Relaxed structures from a DFT study of an adlayer of CH3C on Si-terminated C54-TiSi2(111)

They can include metastable forms and reference structures, such as a clean host or a free molecule. Learned potentials proposed many of the starting structures, and made any amorphous part.

A slab (C12H18Si48Ti24), relaxed in rev-vdW-DF2 with the first 30 atoms held:
102
Lattice="11.8869 0 0 -3.2621 11.4608 0 0 0 22.5" pbc="T T F"
Si 0.07 2.651 6
Si 6.014 2.651 6
Si 2.945 6.471 6
Si 8.889 6.471 6
Si -0.123 10.292 6
Si 5.82 10.292 6
Si 3.042 1.896 6.934
Si 8.986 1.896 6.934
Si -0.026 5.716 6.934
Si 5.917 5.716 6.934
Si 2.849 9.536 6.934
Si 8.792 9.536 6.934
Ti 5.072 0.384 7.256
Ti 11.016 0.384 7.256
Ti 2.004 4.204 7.256
Ti 7.947 4.204 7.256
Ti -1.065 8.024 7.256
Ti 4.879 8.024 7.256
Ti -0.968 3.448 8.19
Ti 4.975 3.448 8.19
Ti 1.907 7.269 8.19
Ti 7.85 7.269 8.19
Ti -1.162 11.089 8.19
Ti 4.782 11.089 8.19
Si 1.062 1.936 8.512
Si 7.005 1.936 8.512
Si 3.937 5.757 8.512
Si 9.88 5.757 8.512
Si 0.868 9.577 8.512
Si 6.812 9.577 8.512
Si 9.947 1.196 9.437
Si 0.93 5.02 9.43
Si 6.886 5.015 9.434
Si 3.84 8.833 9.438
Si -2.147 8.851 9.417
Si 4.019 1.194 9.46
Si 2.932 3.436 9.735
Si 8.887 3.441 9.744
Si -0.167 7.263 9.68
Si 5.815 7.257 9.731
Si 2.746 11.076 9.737
Si 8.696 11.106 9.753
Si -0.043 2.718 10.566
Si 5.867 2.717 10.602
Si 2.768 6.498 10.628
Si 8.762 6.542 10.619
Si 5.708 10.38 10.626
Si -0.299 10.311 10.65
Ti -1.098 4.98 11.042
Ti 4.853 5.023 11.044
Ti 1.817 8.825 11.025
Ti 7.914 1.198 11.079
Ti 7.73 8.831 11.053
Ti 2.006 1.164 11.161
Ti 4.96 0.371 11.912
Ti 10.91 0.391 11.935
Ti 1.93 4.229 11.95
Ti 7.778 4.21 11.886
Ti -1.182 8.002 11.928
Ti 4.775 8.049 11.886
Si 9.822 2.687 12.166
Si 6.825 6.531 12.182
Si 3.777 10.35 12.206
Si 3.972 2.711 12.257
Si 0.806 6.528 12.256
Si -2.233 10.346 12.39
Si 0.411 2.41 12.906
Si 6.382 2.336 12.959
Si 9.346 6.073 12.962
Si 3.412 6.291 13.005
Si 0.447 9.876 12.986
Si 6.292 9.942 12.982
C 0.952 0.606 13.14
C 6.805 0.489 13.164
C 9.654 4.246 13.184
C 6.645 8.112 13.172
C 1.784 5.635 13.594
C -1.201 9.269 13.6
C 1.458 0.7 14.597
H 2.484 0.302 14.677
C 7.14 0.327 14.666
C 9.855 3.97 14.691
C 6.87 7.847 14.68
H 8.223 0.171 14.815
H -1.019 3.582 14.901
H 7.878 7.437 14.868
H 1.51 1.747 14.955
H 9.132 3.216 15.048
C 1.393 5.545 15.054
H 6.136 7.114 15.055
C -1.524 9.03 15.064
H 3.346 10.921 15.095
H 0.332 5.274 15.156
H 0.798 0.158 15.292
H 6.849 1.207 15.267
H 9.712 4.872 15.314
H 6.762 8.757 15.298
H 9.283 9.125 15.254
H -1.233 8.01 15.362
H 1.981 4.774 15.58
H 1.543 6.501 15.587
H -1.011 9.732 15.742

A slab (C12H18Si48Ti24), relaxed in rev-vdW-DF2 with the first 30 atoms held:
102
Lattice="11.8869 0 0 -3.2621 11.4608 0 0 0 22.5" pbc="T T F"
Si 0.07 2.651 6
Si 6.014 2.651 6
Si 2.945 6.471 6
Si 8.889 6.471 6
Si -0.123 10.292 6
Si 5.82 10.292 6
Si 3.042 1.896 6.934
Si 8.986 1.896 6.934
Si -0.026 5.716 6.934
Si 5.917 5.716 6.934
Si 2.849 9.536 6.934
Si 8.792 9.536 6.934
Ti 5.072 0.384 7.256
Ti 11.016 0.384 7.256
Ti 2.004 4.204 7.256
Ti 7.947 4.204 7.256
Ti -1.065 8.024 7.256
Ti 4.879 8.024 7.256
Ti -0.968 3.448 8.19
Ti 4.975 3.448 8.19
Ti 1.907 7.269 8.19
Ti 7.85 7.269 8.19
Ti -1.162 11.089 8.19
Ti 4.782 11.089 8.19
Si 1.062 1.936 8.512
Si 7.005 1.936 8.512
Si 3.937 5.757 8.512
Si 9.88 5.757 8.512
Si 0.868 9.577 8.512
Si 6.812 9.577 8.512
Si 3.995 1.197 9.425
Si 9.939 1.197 9.425
Si 0.927 5.017 9.425
Si 6.87 5.017 9.425
Si -2.142 8.837 9.425
Si 3.802 8.837 9.425
Si 2.906 3.444 9.685
Si 8.849 3.444 9.685
Si -0.162 7.264 9.685
Si 5.781 7.264 9.684
Si 2.712 11.085 9.684
Si 8.656 11.085 9.684
Si -0.082 2.689 10.649
Si 5.861 2.689 10.649
Si 2.793 6.509 10.649
Si 8.737 6.509 10.649
Si -0.275 10.329 10.649
Si 5.668 10.329 10.649
Ti 1.982 1.168 11.001
Ti 7.925 1.168 11.001
Ti -1.087 4.988 11.001
Ti 4.857 4.988 11.001
Ti 1.788 8.809 11.001
Ti 7.732 8.809 11.001
Ti 4.998 0.382 11.92
Ti 10.941 0.382 11.92
Ti 1.929 4.202 11.92
Ti 7.872 4.202 11.921
Ti -1.14 8.023 11.92
Ti 4.804 8.023 11.92
Si 3.931 2.729 12.268
Si 9.874 2.729 12.268
Si 6.806 6.55 12.268
Si 0.863 6.55 12.268
Si -2.206 10.37 12.268
Si 3.737 10.37 12.267
Si 0.601 2.342 13.004
Si 6.544 2.341 13.004
Si 3.476 6.162 13.003
Si 9.419 6.163 13.003
Si 0.408 9.981 13.003
Si 6.351 9.982 13.003
C 4.879 1.758 13.581
C 10.822 1.759 13.581
C 1.811 5.58 13.581
C 7.754 5.579 13.581
C -1.257 9.401 13.581
C 4.686 9.401 13.581
H 3.357 1.311 15.047
H 9.3 1.312 15.047
C 4.421 1.606 15.016
C 10.364 1.606 15.016
H 0.29 5.137 15.049
H 6.233 5.137 15.049
C 1.354 5.43 15.016
C 7.297 5.43 15.016
H 3.164 8.96 15.05
H 9.108 8.959 15.05
C -1.715 9.252 15.016
C 4.228 9.253 15.016
H 4.992 0.82 15.537
H 10.935 0.82 15.537
H 1.924 4.644 15.538
H 7.867 4.644 15.538
H -1.145 8.466 15.539
H 4.798 8.466 15.539
H 4.524 2.54 15.596
H 10.468 2.541 15.596
H 1.46 6.365 15.595
H 7.403 6.365 15.595
H -1.608 10.187 15.595
H 4.335 10.188 15.595

A slab (C12H18Si48Ti24), relaxed in rev-vdW-DF2 with the first 30 atoms held:
102
Lattice="11.8869 0 0 -3.2621 11.4608 0 0 0 22.5" pbc="T T F"
Si 0.07 2.651 6
Si 6.014 2.651 6
Si 2.945 6.471 6
Si 8.889 6.471 6
Si -0.123 10.292 6
Si 5.82 10.292 6
Si 3.042 1.896 6.934
Si 8.986 1.896 6.934
Si -0.026 5.716 6.934
Si 5.917 5.716 6.934
Si 2.849 9.536 6.934
Si 8.792 9.536 6.934
Ti 5.072 0.384 7.256
Ti 11.016 0.384 7.256
Ti 2.004 4.204 7.256
Ti 7.947 4.204 7.256
Ti -1.065 8.024 7.256
Ti 4.879 8.024 7.256
Ti -0.968 3.448 8.19
Ti 4.975 3.448 8.19
Ti 1.907 7.269 8.19
Ti 7.85 7.269 8.19
Ti -1.162 11.089 8.19
Ti 4.782 11.089 8.19
Si 1.062 1.936 8.512
Si 7.005 1.936 8.512
Si 3.937 5.757 8.512
Si 9.88 5.757 8.512
Si 0.868 9.577 8.512
Si 6.812 9.577 8.512
Si 3.992 1.191 9.438
Si 9.967 1.198 9.448
Si 0.951 5.023 9.433
Si -2.115 8.83 9.442
Si 3.79 8.841 9.42
Si 6.884 5.019 9.454
Si 8.854 3.418 9.719
Si -0.126 7.272 9.724
Si 5.772 7.274 9.709
Si 2.721 11.089 9.7
Si 8.693 11.068 9.729
Si 2.954 3.454 9.754
Si 5.909 2.686 10.611
Si -0.003 2.755 10.553
Si 2.849 6.534 10.635
Si 8.697 6.519 10.634
Si 5.629 10.293 10.637
Si -0.236 10.383 10.637
Ti -1.103 5.034 11.034
Ti 1.784 8.808 11.028
Ti 1.95 1.187 11.083
Ti 7.981 1.151 11.072
Ti 4.869 4.944 11.12
Ti 7.755 8.845 11.051
Ti 4.971 0.417 11.881
Ti 10.905 0.36 11.887
Ti 1.833 4.225 11.894
Ti -1.158 8.058 11.883
Ti 7.907 4.245 11.967
Ti 4.752 8.019 11.964
Si 3.818 2.669 12.155
Si 9.966 2.774 12.182
Si 0.883 6.536 12.173
Si -2.172 10.341 12.224
Si 6.753 6.549 12.317
Si 3.629 10.359 12.325
Si 6.466 2.281 12.903
Si 0.43 2.327 12.957
Si 3.397 6.07 13.001
Si 9.378 6.314 13.004
Si 0.421 9.953 12.973
Si 6.288 10.005 12.975
C 8.373 2.244 13.069
C 0.853 0.487 13.174
C 3.745 4.236 13.172
C 0.715 8.118 13.171
C 7.771 5.646 13.622
C 4.641 9.439 13.607
C 8.634 1.81 14.528
H 9.509 1.142 14.6
C 1.193 0.311 14.674
C 3.981 3.96 14.675
C 0.906 7.828 14.68
H 2.28 0.179 14.817
H 4.957 3.472 14.846
H 7.778 1.246 14.945
H 1.918 7.442 14.89
H 0.181 7.07 15.023
H 3.198 3.292 15.075
C 7.404 5.524 15.084
C 4.305 9.288 15.076
H -2.576 10.886 15.093
H 8.812 2.68 15.18
H 6.378 5.147 15.199
H 3.224 9.147 15.217
H 0.883 1.177 15.287
H 3.962 4.881 15.287
H 0.756 8.724 15.309
H 4.812 8.414 15.519
H 8.071 4.822 15.612
H 7.463 6.492 15.612
H 4.596 10.177 15.663

A slab (C16H24Si48Ti24), relaxed in rev-vdW-DF2 with the first 30 atoms held:
112
Lattice="11.8869 0 0 -3.2621 11.4608 0 0 0 22.5" pbc="T T F"
Si 0.07 2.651 6
Si 6.014 2.651 6
Si 2.945 6.471 6
Si 8.889 6.471 6
Si -0.123 10.292 6
Si 5.82 10.292 6
Si 3.042 1.896 6.934
Si 8.986 1.896 6.934
Si -0.026 5.716 6.934
Si 5.917 5.716 6.934
Si 2.849 9.536 6.934
Si 8.792 9.536 6.934
Ti 5.072 0.384 7.256
Ti 11.016 0.384 7.256
Ti 2.004 4.204 7.256
Ti 7.947 4.204 7.256
Ti -1.065 8.024 7.256
Ti 4.879 8.024 7.256
Ti -0.968 3.448 8.19
Ti 4.975 3.448 8.19
Ti 1.907 7.269 8.19
Ti 7.85 7.269 8.19
Ti -1.162 11.089 8.19
Ti 4.782 11.089 8.19
Si 1.062 1.936 8.512
Si 7.005 1.936 8.512
Si 3.937 5.757 8.512
Si 9.88 5.757 8.512
Si 0.868 9.577 8.512
Si 6.812 9.577 8.512
Si 3.994 1.18 9.418
Si 9.938 1.225 9.445
Si 0.912 5.031 9.443
Si 6.88 5.028 9.447
Si -2.159 8.836 9.439
Si 3.824 8.834 9.427
Si 2.863 3.445 9.655
Si 8.859 3.443 9.73
Si -0.137 7.285 9.674
Si 2.711 11.053 9.707
Si 8.646 11.09 9.679
Si 5.797 7.255 9.768
Si 5.812 2.618 10.52
Si 5.774 10.387 10.501
Si -0.113 2.704 10.606
Si 8.766 6.505 10.551
Si 2.846 6.555 10.708
Si -0.282 10.319 10.654
Ti 1.95 1.143 10.922
Ti 4.847 4.93 11.006
Ti 1.838 8.836 11.035
Ti 7.93 1.198 11.148
Ti -1.091 5.016 11.091
Ti 7.729 8.805 11.109
Ti 10.971 0.437 11.922
Ti 4.963 0.467 11.919
Ti 1.906 4.27 11.882
Ti 7.864 4.332 11.925
Ti -1.165 8.026 11.861
Ti 4.752 8.104 11.921
Si 3.711 2.642 12.207
Si 3.669 10.393 12.162
Si 0.916 6.623 12.306
Si -2.236 10.36 12.303
Si 9.821 2.787 12.553
Si 6.228 2.718 12.82
Si 6.281 6.234 12.797
Si 6.028 10.181 12.85
Si 0.704 2.349 12.858
Si 9.069 6.601 12.91
Si 0.394 9.865 12.881
C 8.035 2.337 13.101
Si 3.623 5.883 13.124
C 2.142 10.139 13.275
C 11.002 1.808 13.633
C 4.787 1.898 13.564
C 1.854 5.65 13.607
C -1.204 9.482 13.613
C 7.772 5.622 13.718
C 4.898 6.963 13.851
H 8.674 0.816 14.51
C 8.033 1.709 14.509
C 2.459 9.805 14.74
H 7.029 1.358 14.802
H 2.421 8.718 14.916
H 3.368 1.228 15.044
C 4.34 1.749 15.001
H 0.255 5.159 14.989
C 1.334 5.391 15.01
C -1.621 9.264 15.049
H 3.459 10.162 15.039
C 11.087 1.55 15.137
H 9.205 8.957 15.099
C 7.788 5.188 15.169
H 8.385 2.401 15.289
C 5.097 7.48 15.26
H 5.934 8.2 15.296
H 0.227 1.259 15.419
H 6.955 4.497 15.393
H 8.726 4.659 15.411
H 1.725 10.275 15.417
H 10.437 0.726 15.465
H 4.212 2.723 15.509
H 1.839 4.529 15.479
H -1.029 8.468 15.532
H 5.047 1.155 15.603
H 4.207 7.995 15.647
H 10.83 2.442 15.735
H 1.47 6.261 15.678
H -1.518 10.178 15.661
H 7.704 6.04 15.864
H 5.334 6.666 15.965

A slab (C16H24Si48Ti24), relaxed in rev-vdW-DF2 with the first 30 atoms held:
112
Lattice="11.8869 0 0 -3.2621 11.4608 0 0 0 22.5" pbc="T T F"
Si 0.07 2.651 6
Si 6.014 2.651 6
Si 2.945 6.471 6
Si 8.889 6.471 6
Si -0.123 10.292 6
Si 5.82 10.292 6
Si 3.042 1.896 6.934
Si 8.986 1.896 6.934
Si -0.026 5.716 6.934
Si 5.917 5.716 6.934
Si 2.849 9.536 6.934
Si 8.792 9.536 6.934
Ti 5.072 0.384 7.256
Ti 11.016 0.384 7.256
Ti 2.004 4.204 7.256
Ti 7.947 4.204 7.256
Ti -1.065 8.024 7.256
Ti 4.879 8.024 7.256
Ti -0.968 3.448 8.19
Ti 4.975 3.448 8.19
Ti 1.907 7.269 8.19
Ti 7.85 7.269 8.19
Ti -1.162 11.089 8.19
Ti 4.782 11.089 8.19
Si 1.062 1.936 8.512
Si 7.005 1.936 8.512
Si 3.937 5.757 8.512
Si 9.88 5.757 8.512
Si 0.868 9.577 8.512
Si 6.812 9.577 8.512
Si 3.99 1.198 9.431
Si 9.943 1.206 9.433
Si 6.866 4.993 9.434
Si 3.807 8.84 9.45
Si -2.117 8.868 9.428
Si 0.901 5.01 9.472
Si 2.917 3.434 9.672
Si -0.161 7.256 9.735
Si 5.776 7.251 9.677
Si 2.69 11.093 9.679
Si 8.658 11.11 9.692
Si 8.883 3.443 9.781
Si 8.84 6.56 10.463
Si -0.096 2.674 10.552
Si 2.776 6.475 10.554
Si 5.673 10.349 10.638
Si 5.897 2.733 10.698
Si -0.275 10.37 10.689
Ti 1.997 1.231 11.024
Ti 7.904 1.173 10.953
Ti 4.839 4.982 11.011
Ti 1.772 8.778 11.105
Ti 7.748 8.807 11.082
Ti -1.101 4.995 11.182
Ti 4.982 0.373 11.934
Ti 10.903 0.442 11.922
Ti 1.943 4.22 11.884
Ti 7.815 4.255 11.934
Ti -1.161 8.098 11.918
Ti 4.853 8.132 11.862
Si 6.703 6.531 12.015
Si 3.993 2.765 12.3
Si 3.746 10.388 12.261
Si -2.202 10.45 12.285
Si 0.766 6.535 12.536
Si 3.402 6.329 12.793
Si 9.035 6.36 12.78
Si 9.259 2.258 12.887
Si 0.28 2.688 12.872
Si 6.4 9.972 13.008
Si 6.697 2.027 13.084
C 5.202 6.226 13.105
Si 0.486 9.846 13.059
C -1.006 6.253 13.156
C 4.936 1.758 13.596
C 1.97 5.613 13.637
C 4.71 9.532 13.602
C -1.244 9.568 13.623
C 10.842 1.721 13.704
C 7.929 3.132 13.877
C -0.996 5.81 14.636
C 5.522 5.854 14.56
H -0.749 4.741 14.736
H 5.587 4.763 14.689
H 6.48 6.294 14.888
H 3.361 1.345 15.028
C 4.445 1.554 15.019
H 3.203 8.948 15.034
H 9.108 9.018 15.041
C -1.723 9.342 15.037
C 4.245 9.316 15.022
C 2.029 5.175 15.092
H 9.9 5.948 15.108
C 10.947 1.289 15.16
H -0.287 6.397 15.237
H -0.019 0.707 15.331
C 8.004 3.624 15.31
H 2.969 4.633 15.283
H 4.748 6.227 15.251
H 10.099 0.643 15.444
H 1.219 4.48 15.352
H 8.025 4.722 15.374
H 4.942 0.695 15.501
H -1.139 8.566 15.556
H 4.862 8.574 15.554
H 4.268 10.249 15.615
H -1.66 10.262 15.646
H 4.611 2.44 15.66
H 8.906 3.246 15.816
H 1.988 6.024 15.8
H 10.965 2.145 15.858
H 7.137 3.281 15.898

A slab (C16H24Si48Ti24), relaxed in rev-vdW-DF2 with the first 30 atoms held:
112
Lattice="11.8869 0 0 -3.2621 11.4608 0 0 0 22.5" pbc="T T F"
Si 0.07 2.651 6
Si 6.014 2.651 6
Si 2.945 6.471 6
Si 8.889 6.471 6
Si -0.123 10.292 6
Si 5.82 10.292 6
Si 3.042 1.896 6.934
Si 8.986 1.896 6.934
Si -0.026 5.716 6.934
Si 5.917 5.716 6.934
Si 2.849 9.536 6.934
Si 8.792 9.536 6.934
Ti 5.072 0.384 7.256
Ti 11.016 0.384 7.256
Ti 2.004 4.204 7.256
Ti 7.947 4.204 7.256
Ti -1.065 8.024 7.256
Ti 4.879 8.024 7.256
Ti -0.968 3.448 8.19
Ti 4.975 3.448 8.19
Ti 1.907 7.269 8.19
Ti 7.85 7.269 8.19
Ti -1.162 11.089 8.19
Ti 4.782 11.089 8.19
Si 1.062 1.936 8.512
Si 7.005 1.936 8.512
Si 3.937 5.757 8.512
Si 9.88 5.757 8.512
Si 0.868 9.577 8.512
Si 6.812 9.577 8.512
Si 3.975 1.201 9.442
Si 9.936 1.205 9.441
Si 0.933 5.038 9.43
Si -2.129 8.844 9.435
Si 3.803 8.861 9.414
Si 6.87 5.02 9.471
Si 8.837 3.426 9.711
Si 2.953 3.481 9.73
Si -0.156 7.254 9.679
Si 5.783 7.3 9.704
Si 2.699 11.1 9.669
Si 8.671 11.1 9.715
Si -0.022 2.738 10.497
Si 2.908 6.561 10.518
Si 5.788 2.651 10.588
Si 8.697 6.524 10.609
Si -0.3 10.391 10.642
Si 5.647 10.331 10.663
Ti 1.751 8.811 10.984
Ti 1.936 1.226 11.129
Ti 7.926 1.185 11.069
Ti -1.098 4.998 11.069
Ti 7.733 8.855 11.057
Ti 4.857 4.97 11.243
Ti 4.991 0.417 11.926
Ti 10.914 0.357 11.889
Ti 1.87 4.197 11.872
Ti 7.923 4.33 11.942
Ti 4.757 8.043 11.911
Ti -1.048 8.121 11.877
Si 9.814 2.701 12.14
Si 0.851 6.525 12.098
Si 3.686 10.365 12.233
Si 6.74 6.588 12.371
Si -2.194 10.404 12.351
Si 3.781 2.669 12.469
Si 6.423 2.547 12.842
Si 0.268 2.488 12.872
Si 3.173 6.275 12.908
Si 9.374 6.38 12.856
Si 0.483 9.964 12.991
Si 6.307 9.988 13.039
C 0.851 0.664 13.119
C 8.241 2.315 13.123
C -0.694 6.175 13.12
C 3.666 4.435 13.175
C 4.987 1.714 13.616
C 7.869 5.74 13.641
C -1.179 9.391 13.591
C 4.616 9.451 13.577
C 1.243 0.719 14.609
C 8.491 1.816 14.559
H 0.134 4.782 14.587
C -0.387 5.754 14.569
H 9.52 1.44 14.682
C 3.998 4.458 14.683
H 2.224 0.252 14.769
H 7.818 0.982 14.82
H 4.99 4.025 14.873
H 1.32 1.758 14.987
H 9.168 8.928 15.033
H 3.07 8.954 15.002
C -1.623 9.063 15
C 4.14 9.227 14.994
C 4.857 1.372 15.095
H 4.02 5.486 15.095
C 7.608 5.587 15.121
H 0.26 6.488 15.079
H 0.498 0.206 15.24
H -1.3 5.636 15.179
H 5.25 0.363 15.302
H 8.341 2.623 15.296
H 3.254 3.895 15.271
H 6.604 5.177 15.306
H 3.806 1.38 15.419
H -1.172 8.124 15.354
H 4.688 8.402 15.481
H 8.329 4.897 15.593
H 4.26 10.124 15.628
H 7.671 6.548 15.664
H -1.368 9.84 15.74
H 5.395 2.075 15.752

A slab (C16H24Si48Ti24), relaxed in rev-vdW-DF2 with the first 30 atoms held:
112
Lattice="11.8869 0 0 -3.2621 11.4608 0 0 0 22.5" pbc="T T F"
Si 0.07 2.651 6
Si 6.014 2.651 6
Si 2.945 6.471 6
Si 8.889 6.471 6
Si -0.123 10.292 6
Si 5.82 10.292 6
Si 3.042 1.896 6.934
Si 8.986 1.896 6.934
Si -0.026 5.716 6.934
Si 5.917 5.716 6.934
Si 2.849 9.536 6.934
Si 8.792 9.536 6.934
Ti 5.072 0.384 7.256
Ti 11.016 0.384 7.256
Ti 2.004 4.204 7.256
Ti 7.947 4.204 7.256
Ti -1.065 8.024 7.256
Ti 4.879 8.024 7.256
Ti -0.968 3.448 8.19
Ti 4.975 3.448 8.19
Ti 1.907 7.269 8.19
Ti 7.85 7.269 8.19
Ti -1.162 11.089 8.19
Ti 4.782 11.089 8.19
Si 1.062 1.936 8.512
Si 7.005 1.936 8.512
Si 3.937 5.757 8.512
Si 9.88 5.757 8.512
Si 0.868 9.577 8.512
Si 6.812 9.577 8.512
Si 9.942 1.188 9.449
Si 0.921 5.036 9.412
Si 6.89 5.012 9.436
Si -2.141 8.85 9.423
Si 3.803 8.85 9.44
Si 3.989 1.177 9.45
Si -0.173 7.265 9.646
Si 8.856 3.405 9.707
Si 2.911 3.467 9.681
Si 5.773 7.26 9.674
Si 8.708 11.107 9.711
Si 2.732 11.105 9.829
Si 0.011 2.751 10.519
Si 5.66 10.285 10.54
Si 5.85 2.672 10.613
Si 2.78 6.491 10.635
Si 8.709 6.551 10.632
Si -0.246 10.381 10.719
Ti 1.756 8.784 10.939
Ti -1.132 4.994 11.008
Ti 4.855 4.995 11.015
Ti 7.75 8.874 11.03
Ti 1.975 1.196 11.123
Ti 7.961 1.146 11.151
Ti 10.947 0.355 11.887
Ti 1.883 4.223 11.891
Ti 7.947 4.289 11.886
Ti -1.161 7.986 11.874
Ti 4.77 8.022 11.915
Ti 4.946 0.431 12.122
Si 3.866 2.738 12.219
Si 9.877 2.698 12.155
Si 0.853 6.556 12.22
Si 6.803 6.6 12.255
Si -2.151 10.353 12.372
Si 0.353 2.426 12.899
Si 6.489 2.513 12.862
Si 3.116 9.798 12.905
Si 6.021 10.291 12.865
Si 3.499 6.065 12.993
Si 9.425 6.172 12.986
C 0.9 0.614 13.141
Si 0.558 9.572 13.096
C 8.301 2.385 13.179
C 4.913 2.044 13.65
C 1.783 5.634 13.555
C 7.743 5.672 13.579
C -1.185 9.259 13.594
C 4.728 9.282 13.688
C 1.811 10.54 13.997
C 1.304 0.616 14.632
C 8.607 2.01 14.639
H 9.234 1.103 14.692
H 2.311 0.194 14.766
H 0.239 5.211 15.006
H 6.2 5.253 15.026
C 1.311 5.476 14.984
C 7.282 5.479 15.003
H 9.135 8.825 15.034
C -1.652 8.91 15
H 1.321 1.639 15.056
C 4.541 2.408 15.075
H 0.594 0.034 15.241
H 7.691 1.798 15.218
H 9.145 2.821 15.159
H 4.446 3.503 15.193
C 4.847 8.878 15.151
H -1.249 7.932 15.313
H 5.816 8.385 15.339
H 3.573 1.972 15.365
H 4.061 8.155 15.427
H 7.801 4.643 15.5
H 1.855 4.672 15.508
C 1.92 10.81 15.477
H 1.436 6.403 15.575
H 7.439 6.381 15.623
H 2.785 11.456 15.7
H 5.286 2.072 15.813
H -1.353 9.649 15.762
H 4.771 9.738 15.839
H 1.025 11.306 15.879
H 2.06 9.875 16.046

A slab (C20H30Si48Ti24), relaxed in rev-vdW-DF2 with the first 30 atoms held:
122
Lattice="11.8869 0 0 -3.2621 11.4608 0 0 0 22.5" pbc="T T F"
Si 0.07 2.651 6
Si 6.014 2.651 6
Si 2.945 6.471 6
Si 8.889 6.471 6
Si -0.123 10.292 6
Si 5.82 10.292 6
Si 3.042 1.896 6.934
Si 8.986 1.896 6.934
Si -0.026 5.716 6.934
Si 5.917 5.716 6.934
Si 2.849 9.536 6.934
Si 8.792 9.536 6.934
Ti 5.072 0.384 7.256
Ti 11.016 0.384 7.256
Ti 2.004 4.204 7.256
Ti 7.947 4.204 7.256
Ti -1.065 8.024 7.256
Ti 4.879 8.024 7.256
Ti -0.968 3.448 8.19
Ti 4.975 3.448 8.19
Ti 1.907 7.269 8.19
Ti 7.85 7.269 8.19
Ti -1.162 11.089 8.19
Ti 4.782 11.089 8.19
Si 1.062 1.936 8.512
Si 7.005 1.936 8.512
Si 3.937 5.757 8.512
Si 9.88 5.757 8.512
Si 0.868 9.577 8.512
Si 6.812 9.577 8.512
Si 9.945 1.218 9.431
Si 6.857 5.019 9.417
Si 3.787 8.835 9.426
Si -2.13 8.872 9.442
Si 3.989 1.217 9.459
Si 0.906 5.016 9.471
Si 2.926 3.425 9.706
Si 8.833 3.445 9.732
Si -0.182 7.247 9.732
Si 5.763 7.258 9.672
Si 2.672 11.097 9.661
Si 8.642 11.076 9.713
Si -0.105 2.669 10.492
Si 8.827 6.571 10.465
Si 5.635 10.283 10.515
Si 2.793 6.476 10.558
Si -0.29 10.367 10.6
Si 5.9 2.731 10.674
Ti 7.929 1.123 10.968
Ti 1.741 8.759 11
Ti 1.953 1.218 11.11
Ti 4.847 4.988 11.059
Ti -1.077 4.979 11.247
Ti 7.752 8.855 11.151
Ti 5.017 0.482 11.9
Ti 10.915 0.546 11.906
Ti 1.994 4.302 11.893
Ti 7.805 4.343 11.878
Ti -1.118 8.145 11.948
Ti 4.797 8.174 11.868
Si 6.675 6.591 12.048
Si 3.508 10.301 12.22
Si 3.988 2.849 12.536
Si 0.766 6.558 12.545
Si -2.303 10.44 12.533
Si 9.416 2.602 12.681
Si 0.23 2.841 12.808
Si 3.408 6.357 12.818
Si 9.044 6.412 12.767
Si 6.015 10.414 12.829
Si 0.486 10.065 12.868
Si 6.788 2.094 13.013
C 2.106 2.378 12.993
C 7.81 10.012 13.11
C -1.004 6.3 13.184
C 5.193 6.297 13.161
C 4.591 9.575 13.567
C 5.072 1.844 13.655
C 10.839 1.893 13.67
C 1.973 5.704 13.676
C -1.099 9.587 13.668
C 7.978 3.204 13.784
H 2.869 0.886 14.372
C 2.126 1.691 14.368
H 8.495 8.486 14.491
C 7.813 9.35 14.501
H 1.168 1.198 14.583
C 5.511 5.948 14.621
C -1.001 5.911 14.678
H -0.806 4.836 14.818
H 5.488 4.858 14.778
H 6.822 8.947 14.765
H 6.509 6.308 14.921
H 3.151 8.892 15.02
C 4.146 9.374 14.997
C 10.658 1.469 15.114
C 2.014 5.233 15.116
C 5.072 1.538 15.16
H 2.345 2.384 15.196
C 8.025 3.743 15.197
H 8.235 4.823 15.231
H 9.91 6.115 15.156
C -1.022 9.381 15.175
H 9.648 1.049 15.268
H 1.212 4.516 15.347
H 2.964 4.712 15.322
H 4.782 6.402 15.312
H -0.259 6.484 15.25
H 8.123 10.034 15.307
H 4.516 0.624 15.42
H 11.371 0.686 15.415
H 6.103 1.374 15.524
H -1.696 8.596 15.545
H -0.003 9.078 15.479
H 4.829 8.722 15.566
H 4.059 10.326 15.551
H 7.065 3.588 15.713
H -1.259 10.305 15.734
H 10.781 2.306 15.825
H 4.654 2.364 15.76
H 8.798 3.242 15.802
H 1.933 6.063 15.842
